Relaxed structures from a DFT study of N on O's site in amorphous In-Ga-Zn oxide (In:Ga:Zn = 2:3:1)

They can include metastable forms and reference structures, such as a clean host or a free molecule. Learned potentials proposed many of the starting structures, and made any amorphous part.

A periodic cell (Ga36In24NO101Zn12, charge -1), relaxed in HSE06:
174
Lattice="12.9819 0 0 0 12.9819 0 0 0 12.9819" pbc="T T T"
Ga 8.66 4.674 0.231
O 0.293 9.689 0.335
Ga 2.909 3.187 0.539
O 7.115 3.783 0.75
O 3.43 9.018 0.685
O 2.212 12.099 0.658
O 7.012 10.855 0.805
O 12.834 2.574 0.999
O 6.538 7.918 1.044
Ga 8.768 10.505 0.979
In 1.049 0.85 1.103
Ga 0.321 6.43 1.108
O 11.671 7.42 1.148
O 10.088 4.226 1.265
O 1.802 4.57 1.279
In 6.76 12.893 1.271
O 4.363 4.076 1.407
In 11.357 9.434 1.403
In 3.855 11.017 1.442
Ga 3.312 5.661 1.467
O 9.239 8.785 1.456
Ga 4.849 8.246 1.657
Zn 1.646 9.199 1.698
O 10.351 1.085 1.846
O 2.831 1.83 1.92
O 1.636 7.325 2.049
Ga 5.969 3.888 2.212
O 4.893 12.633 2.173
Ga 7.889 7.831 2.306
Ga 10.022 2.81 2.434
Ga 0.112 3.653 2.425
O 12.534 5.383 2.449
In 10.59 6.221 2.515
O 4.323 6.746 2.542
O 8.48 6.11 2.601
O 9.736 11.105 2.555
O 4.91 9.712 2.804
Ga 4.259 1.199 2.891
O 7.957 0.277 2.999
O 5.822 2.194 3.018
O 12.585 10.069 3.044
Ga 9.764 12.85 3.08
O 0.829 0.143 3.164
O 2.426 10.455 3.155
O 8.458 3.059 3.473
O 11.47 3.123 3.531
Ga 0.873 11.331 3.614
O 6.241 4.949 3.658
O 1.13 3.053 3.869
Zn 1.664 7.216 3.943
O 10.8 7.897 3.923
O 7.839 8.789 3.863
Ga 7.241 1.591 4.094
Ga 8.073 4.834 4.129
Zn 9.396 9.864 4.065
Ga 1.684 1.373 4.304
O 2.535 5.543 4.271
Ga 3.953 9.805 4.394
In 4.526 6.237 4.543
O 3.489 1.084 4.57
O 9.927 5.332 4.558
Ga 12.071 9.088 4.598
O 10.548 0.145 4.702
O 6.089 0.198 4.908
O 3.324 8.133 4.883
Ga 11.203 4.088 5.058
Ga 1.471 4.38 5.123
O 0.527 8.179 5.168
O 6.16 7.291 5.445
O 10.784 10.087 5.429
O 0.498 11.378 5.419
O 5.559 10.089 5.497
O 12.737 4.963 5.613
Zn 10.092 7.047 5.557
Ga 7.18 8.804 5.62
Zn 12.251 12.877 5.654
O 8.068 10.575 5.836
Ga 6.604 11.669 5.786
O 7.821 1.886 5.883
O 1.03 0.892 5.974
O 7.595 4.673 6.049
O 3.03 10.634 6.069
In 9.656 1.105 6.28
In 4.774 0.974 6.359
O 10.445 3.119 6.425
O 2.398 3.551 6.436
O 4.735 5.302 6.419
In 2.058 8.568 6.53
O 8.633 7.878 6.606
Ga 1.87 12.101 6.555
Ga 6.451 5.976 6.657
In 9.757 10.56 7.143
Ga 7.342 3.161 7.159
O 11.671 0.896 7.269
O 1.808 6.426 7.339
O 10.975 6.833 7.339
O 3.089 0.405 7.445
O 5.736 12.193 7.359
O 5.615 2.484 7.525
In 4.646 10.217 7.516
In 12.769 5.809 7.621
O 9.178 12.552 7.599
In 1.594 2.172 7.73
In 3.287 4.978 7.789
Ga 11.49 2.694 7.877
O 12.954 3.671 8.108
O 3.632 8.428 8.067
O 0.789 8.914 8.169
O 6.345 9.167 8.177
O 11.507 11.117 8.221
Ga 9.494 7.532 8.256
O 1.301 11.772 8.293
O 6.562 6.283 8.404
O 8.174 3.509 8.752
Ga 0.117 10.463 8.812
O 9.392 9.359 8.879
In 10.762 12.905 8.94
O 2.983 3.356 9.07
O 10.48 2.001 9.229
O 3.997 11.211 9.236
Zn 4.789 2.568 9.321
In 2.057 7.554 9.274
Zn 5.606 12.458 9.315
Ga 2.655 12.742 9.302
In 5.306 7.664 9.373
Zn 7.469 9.776 9.548
O 1.515 1.281 9.617
O 0.283 6.428 9.599
O 3.699 6.157 9.716
O 9.162 6.458 9.713
In 7.439 5.133 9.886
O 4.345 0.777 10.084
Ga 9.228 2.591 10.424
O 6.963 11.583 10.369
O 7.75 1.44 10.625
O 5.67 3.852 10.556
O 12.618 10.32 10.637
Ga 2.057 2.771 10.74
O 9.895 12.132 10.674
O 2.259 8.931 10.904
O 5.108 9.118 10.889
In 10.072 9.968 10.948
Ga 3.645 10.296 10.869
O 2.361 11.85 10.972
Ga 0.169 5.412 11.136
O 6.147 6.409 11.05
Ga 8.155 12.724 11.123
O 0.488 3.625 11.161
O 10.963 8.137 11.218
Ga 4.464 5.283 11.295
Ga 10.149 6.493 11.318
O 8.415 3.951 11.441
O 8.029 9.268 11.4
O 11.349 5.143 11.575
In 12.968 8.426 11.584
O 3.303 3.86 11.771
O 10.393 2.062 11.876
In 6.604 2.662 11.983
Zn 6.318 10.311 12
In 3.798 0.235 12.138
Zn 7.245 7.553 12.212
In 0.754 11.398 12.166
Zn 11.883 3.19 12.306
N 0.913 6.702 12.308
O 4.565 11.272 12.342
O 2.299 1.68 12.371
Zn 2.725 7.656 12.352
O 8.816 6.39 12.601
O 3.986 6.324 12.809
In 10.553 0.249 12.86
O 5.627 1.117 12.893
O 8.469 12.875 12.934
O 12.55 12.867 12.904
O 10.366 10.727 12.958

A periodic cell (Ga36In24O102Zn12), relaxed in r2SCAN:
174
Lattice="12.9819 0 0 0 12.9819 0 0 0 12.9819" pbc="T T T"
Ga 8.644 4.689 0.281
O 0.364 9.57 0.271
Ga 2.868 3.254 0.523
O 2.218 12.084 0.627
O 7.09 3.798 0.773
O 3.586 9.053 0.767
O 6.988 10.796 0.843
Ga 8.787 10.502 0.941
O 12.798 2.555 1.027
O 6.587 7.91 1.04
In 1.057 0.847 1.085
O 1.776 4.688 1.148
Ga 0.403 6.17 1.133
O 11.777 7.255 1.138
O 10.114 4.162 1.25
In 11.406 9.285 1.321
In 6.76 12.865 1.277
O 4.309 4.18 1.382
Ga 3.275 5.815 1.384
O 9.297 8.759 1.386
In 3.858 11.056 1.474
Zn 1.729 9.104 1.607
Ga 4.999 8.342 1.818
O 10.341 1.055 1.857
O 2.809 1.892 1.894
O 1.718 7.224 1.941
Ga 5.904 3.938 2.203
O 4.871 12.689 2.16
Ga 7.979 7.785 2.257
Ga 9.909 2.758 2.426
O 8.504 6.036 2.519
In 10.633 6.156 2.534
O 4.365 6.795 2.517
O 9.681 11.108 2.537
Ga 12.848 3.478 2.565
O 12.56 5.272 2.579
Ga 4.219 1.25 2.884
O 4.997 9.827 2.9
O 7.936 0.311 3
O 5.762 2.257 3.046
O 12.577 10.024 2.975
O 0.829 0.107 3.133
O 2.418 10.395 3.107
Ga 9.737 12.832 3.104
O 8.39 3.065 3.477
O 11.314 3.034 3.625
O 6.223 4.999 3.648
Ga 0.86 11.284 3.558
O 7.889 8.739 3.819
O 1.055 2.992 3.891
Zn 1.672 7.216 3.87
O 10.808 7.867 3.882
Zn 9.398 9.895 4.039
Ga 7.186 1.605 4.097
Ga 8.046 4.84 4.121
O 2.512 5.535 4.244
Ga 1.639 1.321 4.319
Ga 3.951 9.828 4.426
In 4.519 6.229 4.514
Ga 12.079 9.069 4.547
O 3.449 1.069 4.561
O 9.885 5.353 4.576
O 10.524 0.084 4.734
O 3.328 8.127 4.847
O 6.041 0.192 4.872
Ga 11.12 4.092 5.125
Ga 1.423 4.378 5.08
O 0.531 8.135 5.115
O 6.177 7.292 5.431
O 10.806 10.078 5.388
O 0.503 11.313 5.38
Zn 10.084 7.096 5.538
O 5.598 10.073 5.535
O 12.691 4.943 5.616
Ga 7.194 8.814 5.555
O 8.099 10.609 5.746
Zn 12.206 12.758 5.709
Ga 6.625 11.695 5.771
O 7.779 1.855 5.896
O 0.985 0.826 5.98
O 7.591 4.65 6.037
O 3.056 10.636 6.038
In 4.761 0.992 6.348
In 9.635 1.094 6.294
O 2.351 3.526 6.394
O 4.728 5.299 6.398
O 10.363 3.145 6.499
In 2.054 8.549 6.494
Ga 1.868 12.082 6.518
Ga 6.447 5.956 6.629
O 8.671 7.994 6.601
In 9.754 10.536 7.11
Ga 7.345 3.153 7.172
O 11.661 0.925 7.268
O 1.796 6.406 7.34
O 10.952 6.842 7.329
O 3.077 0.409 7.43
O 5.762 12.217 7.356
O 5.592 2.514 7.53
In 4.679 10.229 7.511
In 12.75 5.834 7.612
O 9.163 12.527 7.623
In 1.534 2.154 7.704
In 3.273 4.921 7.747
Ga 11.455 2.719 7.922
O 3.661 8.427 8.037
O 11.547 11.138 8.117
O 12.922 3.713 8.159
O 0.793 8.875 8.153
Ga 9.482 7.546 8.26
O 6.364 9.205 8.272
O 1.332 11.726 8.262
O 6.652 6.299 8.363
O 8.185 3.493 8.765
Ga 0.116 10.441 8.769
O 9.452 9.37 8.911
In 10.779 12.894 8.941
O 2.939 3.321 9.052
In 2.108 7.524 9.242
O 4.02 11.241 9.211
O 10.502 1.992 9.293
Zn 4.765 2.569 9.318
In 5.353 7.644 9.32
Zn 5.633 12.505 9.304
Ga 2.643 12.759 9.267
O 1.455 1.249 9.596
Zn 7.559 9.806 9.572
O 3.734 6.124 9.652
O 0.266 6.489 9.66
O 9.162 6.501 9.74
In 7.462 5.135 9.888
O 4.324 0.784 10.077
O 6.941 11.573 10.377
Ga 9.225 2.579 10.464
O 5.667 3.864 10.527
O 7.741 1.418 10.636
O 12.593 10.282 10.595
Ga 2.018 2.722 10.725
O 9.913 12.115 10.677
Ga 3.606 10.408 10.824
O 2.229 8.877 10.929
In 10.194 9.951 10.947
O 2.322 11.848 10.935
Ga 0.046 5.287 11.037
O 6.157 6.453 11.023
O 4.947 9.046 10.961
Ga 8.165 12.701 11.118
O 0.433 3.54 11.189
Ga 4.435 5.231 11.234
Ga 10.153 6.491 11.342
O 11.049 8.096 11.324
O 8.036 9.289 11.433
O 8.395 3.951 11.469
O 11.252 5.038 11.495
In 0.13 8.328 11.512
O 3.287 3.814 11.725
O 10.326 2.022 11.944
In 6.599 2.676 11.987
Zn 6.321 10.33 12.011
Zn 3.632 8.044 12.091
In 3.799 0.269 12.153
Zn 7.285 7.565 12.194
In 0.73 11.356 12.157
O 0.736 6.489 12.286
O 4.572 11.289 12.302
O 2.257 1.672 12.362
Zn 11.81 3.144 12.369
O 8.825 6.396 12.625
O 3.909 6.318 12.671
In 10.555 0.178 12.877
O 5.635 1.119 12.899
O 8.473 12.754 12.944
O 12.565 12.857 12.886
O 10.436 10.709 12.959
